Relaxed structures from a DFT study of Ga on Mo's site at the 1/2⟨111⟩ edge dislocation in Mo (Im-3m)

They can include metastable forms and reference structures, such as a clean host or a free molecule. Learned potentials proposed many of the starting structures, and made any amorphous part.

The defect in the dipole's cell (GaMo608), relaxed in PBEsol with the first 428 atoms held:
609
Lattice="39.4671 0 0 0.48 30.9928 -2.5555 0 0 7.6665" pbc="T T T"
Mo 0.737 15.525 -1.279
Mo 19.166 15.548 -1.276
Mo 3.352 15.666 -1.283
Mo 16.553 15.688 -1.271
Mo 5.978 15.79 -1.285
Mo 13.926 15.808 -1.269
Mo 8.623 15.868 -1.281
Mo 11.278 15.875 -1.274
Mo 19.305 20.083 -1.265
Mo 3.249 20.169 -1.292
Mo 16.651 20.191 -1.264
Mo 5.921 20.255 -1.288
Mo 8.605 20.305 -1.281
Mo 11.294 20.31 -1.274
Mo 13.979 20.27 -1.267
Mo 19.516 24.539 -1.283
Mo 3.116 24.606 -1.279
Mo 16.776 24.633 -1.279
Mo 5.853 24.684 -1.278
Mo 8.585 24.732 -1.278
Mo 11.314 24.739 -1.277
Mo 14.043 24.704 -1.277
Mo 39.632 28.833 -1.274
Mo 19.711 28.874 -1.284
Mo 2.982 28.958 -1.275
Mo 16.897 29.002 -1.282
Mo 5.782 29.067 -1.276
Mo 8.563 29.141 -1.276
Mo 14.105 29.103 -1.283
Mo 11.332 29.156 -1.281
Mo 7.921 9.15 -0.061
Mo 0.536 0.027 -0.001
Mo 17.433 0.123 -0.001
Mo 3.369 0.162 -0.002
Mo 6.193 0.287 -0.003
Mo 14.602 0.259 -0.001
Mo 8.998 0.365 -0.001
Mo 11.792 0.355 -0.001
Mo 26 4.092 0.002
Mo 28.751 4.053 -0.001
Mo 31.499 4.063 -0.003
Mo 34.255 4.121 -0.004
Mo 23.237 4.174 0.003
Mo 37.024 4.211 -0.005
Mo 0.342 4.321 -0.009
Mo 20.457 4.281 0.006
Mo 3.151 4.448 -0.015
Mo 17.654 4.41 0.012
Mo 6.005 4.602 -0.018
Mo 14.806 4.567 0.015
Mo 11.882 4.737 0
Mo 8.942 4.756 -0.001
Mo 26.061 8.509 -0.007
Mo 28.769 8.474 -0.003
Mo 31.477 8.481 0.001
Mo 34.185 8.527 0.005
Mo 23.36 8.578 -0.009
Mo 36.887 8.604 0.007
Mo 20.668 8.673 -0.008
Mo 39.581 8.703 0.005
Mo 2.783 8.817 0
Mo 17.996 8.785 -0.003
Mo 15.368 8.926 0.015
Mo 5.402 8.957 -0.021
Mo 10.372 9.237 0.008
Mo 23.472 13.054 -0.015
Mo 20.845 13.179 -0.012
Mo 39.395 13.207 0.009
Mo 2.541 13.349 0.006
Mo 18.233 13.32 -0.008
Mo 5.145 13.5 0.004
Mo 15.631 13.474 -0.004
Mo 7.76 13.626 0.002
Mo 13.021 13.609 -0.001
Mo 10.391 13.67 0
Mo 2.426 17.883 -0.013
Mo 18.353 17.864 0.012
Mo 5.066 17.995 -0.012
Mo 15.719 17.981 0.014
Mo 7.724 18.072 -0.007
Mo 10.396 18.096 0.002
Mo 13.065 18.064 0.01
Mo 2.286 22.367 -0.008
Mo 15.813 22.448 0.007
Mo 18.508 22.36 0.006
Mo 4.986 22.452 -0.007
Mo 7.693 22.509 -0.004
Mo 10.401 22.529 0.001
Mo 13.109 22.507 0.004
Mo 2.124 26.756 0.004
Mo 18.688 26.756 -0.007
Mo 4.898 26.854 0.002
Mo 7.657 26.924 0.001
Mo 10.407 26.95 0
Mo 13.156 26.926 -0.003
Mo 15.914 26.857 -0.004
Mo 24.531 30.783 -0.001
Mo 21.696 30.924 -0.001
Mo 38.594 30.931 -0.001
Mo 12.836 9.119 0.058
Mo 4.847 6.682 1.25
Mo 7.726 6.818 1.226
Mo 30.587 1.847 1.276
Mo 25.041 1.926 1.281
Mo 27.819 1.855 1.279
Mo 33.362 1.905 1.274
Mo 22.242 2.038 1.281
Mo 36.157 2.006 1.274
Mo 38.969 2.127 1.272
Mo 19.421 2.17 1.283
Mo 2.33 2.26 1.269
Mo 16.58 2.319 1.285
Mo 5.179 2.408 1.269
Mo 8.033 2.543 1.271
Mo 13.721 2.477 1.281
Mo 10.875 2.571 1.279
Mo 25.12 6.316 1.276
Mo 27.85 6.268 1.276
Mo 30.578 6.262 1.276
Mo 33.309 6.298 1.277
Mo 22.385 6.396 1.278
Mo 36.044 6.367 1.277
Mo 19.643 6.496 1.283
Mo 38.785 6.46 1.275
Mo 2.066 6.567 1.267
Mo 16.886 6.612 1.296
Mo 14.068 6.742 1.31
Mo 11.056 6.852 1.3
Mo 27.882 10.699 1.27
Mo 30.571 10.69 1.277
Mo 33.258 10.725 1.284
Mo 22.534 10.842 1.262
Mo 25.2 10.752 1.264
Mo 35.934 10.801 1.29
Mo 38.594 10.906 1.29
Mo 1.764 11.03 1.288
Mo 19.887 10.957 1.265
Mo 17.268 11.093 1.27
Mo 4.369 11.178 1.281
Mo 14.681 11.264 1.281
Mo 6.945 11.353 1.271
Mo 12.107 11.42 1.286
Mo 9.524 11.462 1.274
Mo 20.036 15.499 1.276
Mo 1.608 15.573 1.275
Mo 17.425 15.642 1.284
Mo 4.225 15.71 1.271
Mo 6.857 15.822 1.271
Mo 14.804 15.772 1.287
Mo 9.509 15.879 1.276
Mo 12.163 15.86 1.284
Mo 4.138 20.201 1.263
Mo 14.872 20.248 1.29
Mo 17.538 20.157 1.291
Mo 6.814 20.276 1.27
Mo 9.502 20.311 1.276
Mo 12.19 20.302 1.284
Mo 4.029 24.635 1.277
Mo 17.689 24.604 1.276
Mo 6.765 24.704 1.276
Mo 9.495 24.739 1.278
Mo 12.223 24.732 1.278
Mo 14.953 24.684 1.278
Mo 20.653 28.828 1.27
Mo 1.106 28.876 1.282
Mo 3.917 28.997 1.28
Mo 17.833 28.961 1.272
Mo 6.712 29.097 1.28
Mo 12.255 29.145 1.275
Mo 15.033 29.074 1.272
Mo 9.486 29.154 1.278
Mo 37.95 4.246 2.55
Mo 1.275 4.361 2.545
Mo 4.096 4.495 2.539
Mo 6.971 4.659 2.537
Mo 26.964 8.493 2.55
Mo 21.564 8.639 2.547
Mo 24.26 8.552 2.547
Mo 6.254 9.014 2.521
Mo 8.748 9.203 2.507
Mo 21.718 13.135 2.542
Mo 19.102 13.271 2.546
Mo 3.303 17.923 2.542
Mo 5.95 18.025 2.544
Mo 3.185 22.398 2.547
Mo 5.887 22.475 2.549
Mo 19.617 26.718 2.547
Mo 1.48 0.072 2.554
Mo 18.378 0.075 2.554
Mo 4.312 0.206 2.554
Mo 15.544 0.216 2.554
Mo 7.13 0.321 2.553
Mo 12.727 0.331 2.556
Mo 9.93 0.373 2.554
Mo 24.16 4.143 2.558
Mo 26.917 4.074 2.557
Mo 29.666 4.051 2.554
Mo 32.417 4.078 2.552
Mo 35.176 4.148 2.552
Mo 21.386 4.243 2.561
Mo 18.592 4.365 2.566
Mo 15.761 4.51 2.57
Mo 12.871 4.684 2.567
Mo 9.923 4.78 2.555
Mo 29.671 8.472 2.554
Mo 32.38 8.492 2.558
Mo 35.087 8.55 2.561
Mo 37.787 8.635 2.562
Mo 1.008 8.739 2.56
Mo 18.882 8.746 2.551
Mo 3.665 8.86 2.552
Mo 16.235 8.876 2.562
Mo 13.665 9.045 2.599
Mo 11.18 9.222 2.593
Mo 37.646 13.12 2.566
Mo 0.801 13.253 2.564
Mo 3.409 13.399 2.561
Mo 16.498 13.422 2.551
Mo 6.015 13.547 2.559
Mo 13.892 13.569 2.553
Mo 8.635 13.652 2.557
Mo 11.269 13.661 2.556
Mo 19.227 17.82 2.566
Mo 16.6 17.945 2.569
Mo 13.952 18.041 2.567
Mo 8.614 18.086 2.55
Mo 11.287 18.092 2.56
Mo 19.405 22.326 2.561
Mo 16.712 22.421 2.562
Mo 8.596 22.52 2.553
Mo 11.304 22.526 2.557
Mo 14.012 22.491 2.56
Mo 3.05 26.791 2.558
Mo 16.837 26.826 2.55
Mo 5.819 26.882 2.557
Mo 8.574 26.938 2.556
Mo 11.323 26.948 2.554
Mo 14.074 26.907 2.552
Mo 36.706 30.841 2.555
Mo 22.642 30.876 2.555
Mo 39.539 30.976 2.555
Mo 28.742 1.844 3.833
Mo 25.969 1.896 3.836
Mo 31.511 1.86 3.83
Mo 34.292 1.935 3.829
Mo 23.177 1.997 3.836
Mo 37.092 2.045 3.829
Mo 20.364 2.124 3.837
Mo 0.443 2.17 3.827
Mo 3.277 2.308 3.824
Mo 17.53 2.267 3.84
Mo 14.674 2.425 3.839
Mo 6.132 2.458 3.825
Mo 8.98 2.568 3.826
Mo 11.822 2.555 3.837
Mo 26.031 6.296 3.831
Mo 28.759 6.262 3.831
Mo 31.488 6.269 3.831
Mo 34.22 6.318 3.832
Mo 23.297 6.366 3.832
Mo 36.957 6.397 3.832
Mo 0.233 6.494 3.828
Mo 20.558 6.461 3.835
Mo 2.987 6.605 3.816
Mo 17.809 6.572 3.845
Mo 5.788 6.724 3.801
Mo 8.73 6.847 3.791
Mo 26.093 10.73 3.821
Mo 28.778 10.691 3.827
Mo 31.467 10.697 3.834
Mo 34.152 10.747 3.842
Mo 23.421 10.809 3.817
Mo 36.823 10.834 3.845
Mo 20.767 10.916 3.819
Mo 39.476 10.945 3.845
Mo 18.138 11.045 3.824
Mo 2.636 11.076 3.842
Mo 5.231 11.236 3.833
Mo 15.54 11.203 3.832
Mo 7.805 11.399 3.826
Mo 12.967 11.376 3.841
Mo 10.387 11.468 3.835
Mo 20.905 15.451 3.829
Mo 2.48 15.62 3.828
Mo 18.296 15.595 3.837
Mo 15.679 15.732 3.841
Mo 5.101 15.752 3.825
Mo 7.739 15.848 3.828
Mo 13.045 15.837 3.841
Mo 10.394 15.881 3.835
Mo 2.362 20.134 3.819
Mo 18.423 20.121 3.846
Mo 5.028 20.23 3.821
Mo 15.762 20.221 3.846
Mo 7.709 20.293 3.827
Mo 10.398 20.313 3.834
Mo 13.085 20.288 3.841
Mo 2.202 24.575 3.833
Mo 18.602 24.572 3.83
Mo 4.942 24.661 3.832
Mo 7.675 24.72 3.832
Mo 10.405 24.741 3.833
Mo 13.133 24.72 3.833
Mo 15.864 24.66 3.832
Mo 21.598 28.781 3.825
Mo 2.045 28.918 3.836
Mo 18.771 28.919 3.827
Mo 4.851 29.034 3.835
Mo 15.964 29.04 3.828
Mo 7.638 29.122 3.835
Mo 13.179 29.128 3.829
Mo 10.409 29.159 3.832
Mo 15.018 6.695 3.86
Mo 12.106 6.833 3.881
Mo 19.324 0.027 5.11
Mo 2.425 0.117 5.11
Mo 5.254 0.248 5.109
Mo 16.488 0.17 5.109
Mo 8.065 0.348 5.109
Mo 13.663 0.298 5.111
Mo 10.86 0.369 5.109
Mo 25.081 4.116 5.113
Mo 27.834 4.061 5.111
Mo 30.582 4.054 5.108
Mo 33.335 4.097 5.107
Mo 22.313 4.207 5.115
Mo 36.099 4.179 5.106
Mo 19.526 4.322 5.119
Mo 38.878 4.283 5.103
Mo 2.211 4.403 5.099
Mo 5.047 4.546 5.093
Mo 16.71 4.458 5.126
Mo 13.843 4.626 5.127
Mo 7.948 4.712 5.099
Mo 10.895 4.772 5.108
Mo 25.16 8.528 5.103
Mo 27.866 8.482 5.106
Mo 30.574 8.474 5.11
Mo 33.283 8.508 5.114
Mo 22.462 8.607 5.102
Mo 35.988 8.576 5.117
Mo 19.774 8.708 5.104
Mo 38.685 8.668 5.117
Mo 1.898 8.776 5.114
Mo 17.114 8.829 5.112
Mo 4.54 8.907 5.101
Mo 14.512 8.981 5.139
Mo 7.095 9.082 5.061
Mo 9.574 9.234 5.087
Mo 22.594 13.093 5.096
Mo 19.972 13.224 5.099
Mo 38.521 13.163 5.121
Mo 1.672 13.3 5.119
Mo 4.277 13.45 5.115
Mo 17.365 13.37 5.104
Mo 14.762 13.523 5.107
Mo 6.886 13.59 5.114
Mo 12.146 13.64 5.111
Mo 9.513 13.667 5.112
Mo 1.55 17.84 5.099
Mo 20.099 17.774 5.12
Mo 17.478 17.906 5.124
Mo 4.184 17.96 5.098
Mo 14.837 18.013 5.123
Mo 6.836 18.051 5.101
Mo 9.504 18.094 5.109
Mo 12.177 18.081 5.118
Mo 4.085 22.426 5.103
Mo 17.611 22.392 5.118
Mo 6.79 22.494 5.105
Mo 9.499 22.527 5.11
Mo 12.207 22.519 5.113
Mo 14.913 22.471 5.117
Mo 1.196 26.72 5.116
Mo 20.548 26.677 5.101
Mo 3.974 26.824 5.113
Mo 17.761 26.792 5.105
Mo 6.739 26.905 5.112
Mo 9.491 26.947 5.111
Mo 12.239 26.94 5.108
Mo 14.993 26.884 5.107
Mo 23.587 30.829 5.11
Mo 37.65 30.886 5.111
Mo 20.75 30.972 5.11
Mo 12.011 9.179 5.168
Mo 6.746 6.771 6.35
Mo 29.665 1.842 6.388
Mo 26.895 1.872 6.391
Mo 32.435 1.88 6.385
Mo 24.11 1.959 6.391
Mo 35.223 1.969 6.385
Mo 21.304 2.08 6.392
Mo 38.03 2.085 6.383
Mo 1.385 2.214 6.382
Mo 18.477 2.218 6.394
Mo 4.227 2.357 6.38
Mo 15.628 2.372 6.396
Mo 7.084 2.505 6.384
Mo 12.77 2.521 6.391
Mo 9.927 2.575 6.386
Mo 24.209 6.34 6.387
Mo 26.94 6.28 6.386
Mo 29.668 6.26 6.387
Mo 32.398 6.281 6.387
Mo 35.132 6.341 6.387
Mo 21.472 6.427 6.389
Mo 37.871 6.428 6.387
Mo 1.149 6.53 6.381
Mo 18.727 6.533 6.397
Mo 3.913 6.644 6.367
Mo 15.956 6.653 6.412
Mo 13.098 6.794 6.433
Mo 9.837 6.851 6.375
Mo 26.987 10.712 6.378
Mo 29.674 10.688 6.385
Mo 32.363 10.709 6.392
Mo 24.31 10.779 6.374
Mo 35.044 10.772 6.399
Mo 21.649 10.878 6.373
Mo 37.71 10.868 6.401
Mo 0.888 10.987 6.401
Mo 19.011 11 6.377
Mo 3.505 11.125 6.396
Mo 16.403 11.146 6.383
Mo 6.089 11.297 6.385
Mo 13.826 11.325 6.396
Mo 8.665 11.438 6.381
Mo 11.248 11.452 6.396
Mo 29.684 19.523 -1.282
Mo 27.114 19.64 -1.294
Mo 32.258 19.615 -1.282
Mo 24.543 19.807 -1.282
Mo 34.849 19.757 -1.273
Mo 37.439 19.926 -1.287
Mo 21.938 19.954 -1.271
Mo 0.6 20.056 -1.29
Mo 31.268 24.09 -1.266
Mo 27.921 24.183 -1.317
Mo 25.046 24.307 -1.312
Mo 22.262 24.427 -1.292
Mo 37.079 24.398 -1.262
Mo 39.84 24.511 -1.273
Mo 28.25 28.444 -1.284
Mo 31.087 28.424 -1.274
Mo 33.932 28.533 -1.272
Mo 25.396 28.579 -1.285
Mo 22.542 28.733 -1.286
Mo 36.79 28.69 -1.272
Mo 34.268 24.273 -1.237
Mo 28.934 21.792 -0.097
Mo 26.436 21.971 -0.052
Mo 28.785 12.912 -0.006
Mo 31.456 12.914 0.002
Mo 26.118 12.959 -0.014
Mo 34.121 12.976 0.01
Mo 36.768 13.078 0.011
Mo 28.807 17.347 -0.004
Mo 31.441 17.346 0.001
Mo 26.187 17.443 -0.002
Mo 34.052 17.46 -0.004
Mo 23.58 17.583 0.001
Mo 36.665 17.599 -0.005
Mo 20.973 17.729 0.008
Mo 39.272 17.749 -0.01
Mo 23.849 22.128 -0.014
Mo 36.412 22.141 0.005
Mo 21.191 22.252 0.004
Mo 39.066 22.265 -0.003
Mo 30.133 26.206 -0.005
Mo 27.188 26.33 -0.011
Mo 33.064 26.318 0.012
Mo 24.306 26.494 -0.018
Mo 35.967 26.502 0.015
Mo 21.481 26.635 -0.012
Mo 38.795 26.641 0.009
Mo 30.143 30.626 -0.001
Mo 27.348 30.671 -0.002
Mo 32.939 30.675 0.001
Mo 35.759 30.792 0
Mo 31.357 21.781 0.061
Mo 33.831 21.974 0.056
Mo 28.986 24.144 1.242
Mo 25.998 24.266 1.241
Mo 27.907 15.14 1.271
Mo 30.564 15.129 1.277
Mo 25.27 15.234 1.268
Mo 33.217 15.173 1.282
Mo 35.846 15.291 1.283
Mo 22.649 15.359 1.271
Mo 38.464 15.428 1.28
Mo 30.553 19.534 1.279
Mo 27.976 19.597 1.262
Mo 33.138 19.642 1.287
Mo 25.403 19.746 1.27
Mo 35.708 19.819 1.276
Mo 22.812 19.909 1.282
Mo 20.187 20.042 1.288
Mo 38.311 19.972 1.268
Mo 1.478 20.097 1.264
Mo 32.314 24.17 1.321
Mo 35.213 24.319 1.307
Mo 23.186 24.387 1.256
Mo 38.003 24.436 1.29
Mo 1.287 24.543 1.279
Mo 20.43 24.502 1.271
Mo 29.199 28.427 1.274
Mo 32.031 28.45 1.282
Mo 26.351 28.528 1.273
Mo 34.884 28.585 1.282
Mo 23.492 28.682 1.269
Mo 37.74 28.74 1.284
Mo 27.007 12.939 2.543
Mo 24.353 13.021 2.541
Mo 37.533 17.651 2.549
Mo 0.678 17.794 2.544
Mo 29.721 21.776 2.545
Mo 27.259 21.892 2.471
Mo 24.717 22.08 2.538
Mo 0.494 22.3 2.547
Mo 28.188 26.266 2.55
Mo 25.262 26.438 2.539
Mo 22.417 26.59 2.54
Mo 29.676 12.904 2.553
Mo 32.347 12.931 2.56
Mo 35.008 13.003 2.567
Mo 29.68 17.333 2.552
Mo 27.064 17.41 2.554
Mo 32.314 17.374 2.555
Mo 24.448 17.532 2.555
Mo 34.929 17.499 2.552
Mo 21.843 17.681 2.561
Mo 34.672 22.039 2.583
Mo 22.082 22.214 2.552
Mo 37.289 22.187 2.559
Mo 31.117 26.223 2.563
Mo 34.05 26.39 2.57
Mo 36.915 26.552 2.569
Mo 39.73 26.682 2.562
Mo 28.283 30.646 2.554
Mo 31.076 30.632 2.555
Mo 25.472 30.742 2.554
Mo 33.878 30.711 2.557
Mo 32.154 21.832 2.653
Mo 28.793 15.13 3.826
Mo 31.449 15.135 3.834
Mo 26.147 15.198 3.824
Mo 34.093 15.213 3.839
Mo 23.521 15.315 3.825
Mo 36.721 15.334 3.838
Mo 39.335 15.477 3.834
Mo 31.426 19.545 3.833
Mo 28.85 19.575 3.831
Mo 26.261 19.687 3.82
Mo 33.996 19.697 3.841
Mo 23.679 19.86 3.834
Mo 36.572 19.876 3.828
Mo 21.063 19.999 3.842
Mo 39.188 20.015 3.821
Mo 26.973 24.217 3.78
Mo 24.114 24.348 3.807
Mo 21.346 24.466 3.822
Mo 38.924 24.475 3.84
Mo 30.143 28.416 3.833
Mo 27.301 28.483 3.827
Mo 32.98 28.485 3.838
Mo 24.443 28.631 3.825
Mo 35.839 28.639 3.84
Mo 38.686 28.787 3.838
Mo 30.119 24.097 3.856
Mo 33.316 24.22 3.871
Mo 36.155 24.357 3.857
Mo 28.064 21.855 5.022
Mo 27.895 12.922 5.103
Mo 30.567 12.909 5.11
Mo 25.236 12.991 5.096
Mo 33.235 12.95 5.118
Mo 35.888 13.042 5.123
Mo 30.561 17.328 5.108
Mo 27.928 17.364 5.106
Mo 33.191 17.404 5.112
Mo 25.316 17.487 5.11
Mo 35.797 17.55 5.108
Mo 22.711 17.632 5.114
Mo 38.402 17.701 5.103
Ga 30.542 21.741 5.144
Mo 25.571 22.023 5.077
Mo 35.546 22.088 5.127
Mo 22.961 22.173 5.107
Mo 38.183 22.227 5.108
Mo 1.385 22.335 5.104
Mo 20.303 22.289 5.114
Mo 29.161 26.224 5.113
Mo 32.099 26.261 5.121
Mo 26.224 26.383 5.09
Mo 35.009 26.446 5.127
Mo 23.359 26.543 5.094
Mo 37.858 26.598 5.122
Mo 29.215 30.63 5.11
Mo 32.006 30.648 5.112
Mo 26.411 30.702 5.11
Mo 34.816 30.749 5.111
Mo 33.024 21.919 5.186
Mo 29.678 15.123 6.386
Mo 27.029 15.172 6.38
Mo 32.333 15.153 6.393
Mo 34.973 15.247 6.395
Mo 24.394 15.272 6.38
Mo 21.778 15.406 6.383
Mo 37.592 15.382 6.392
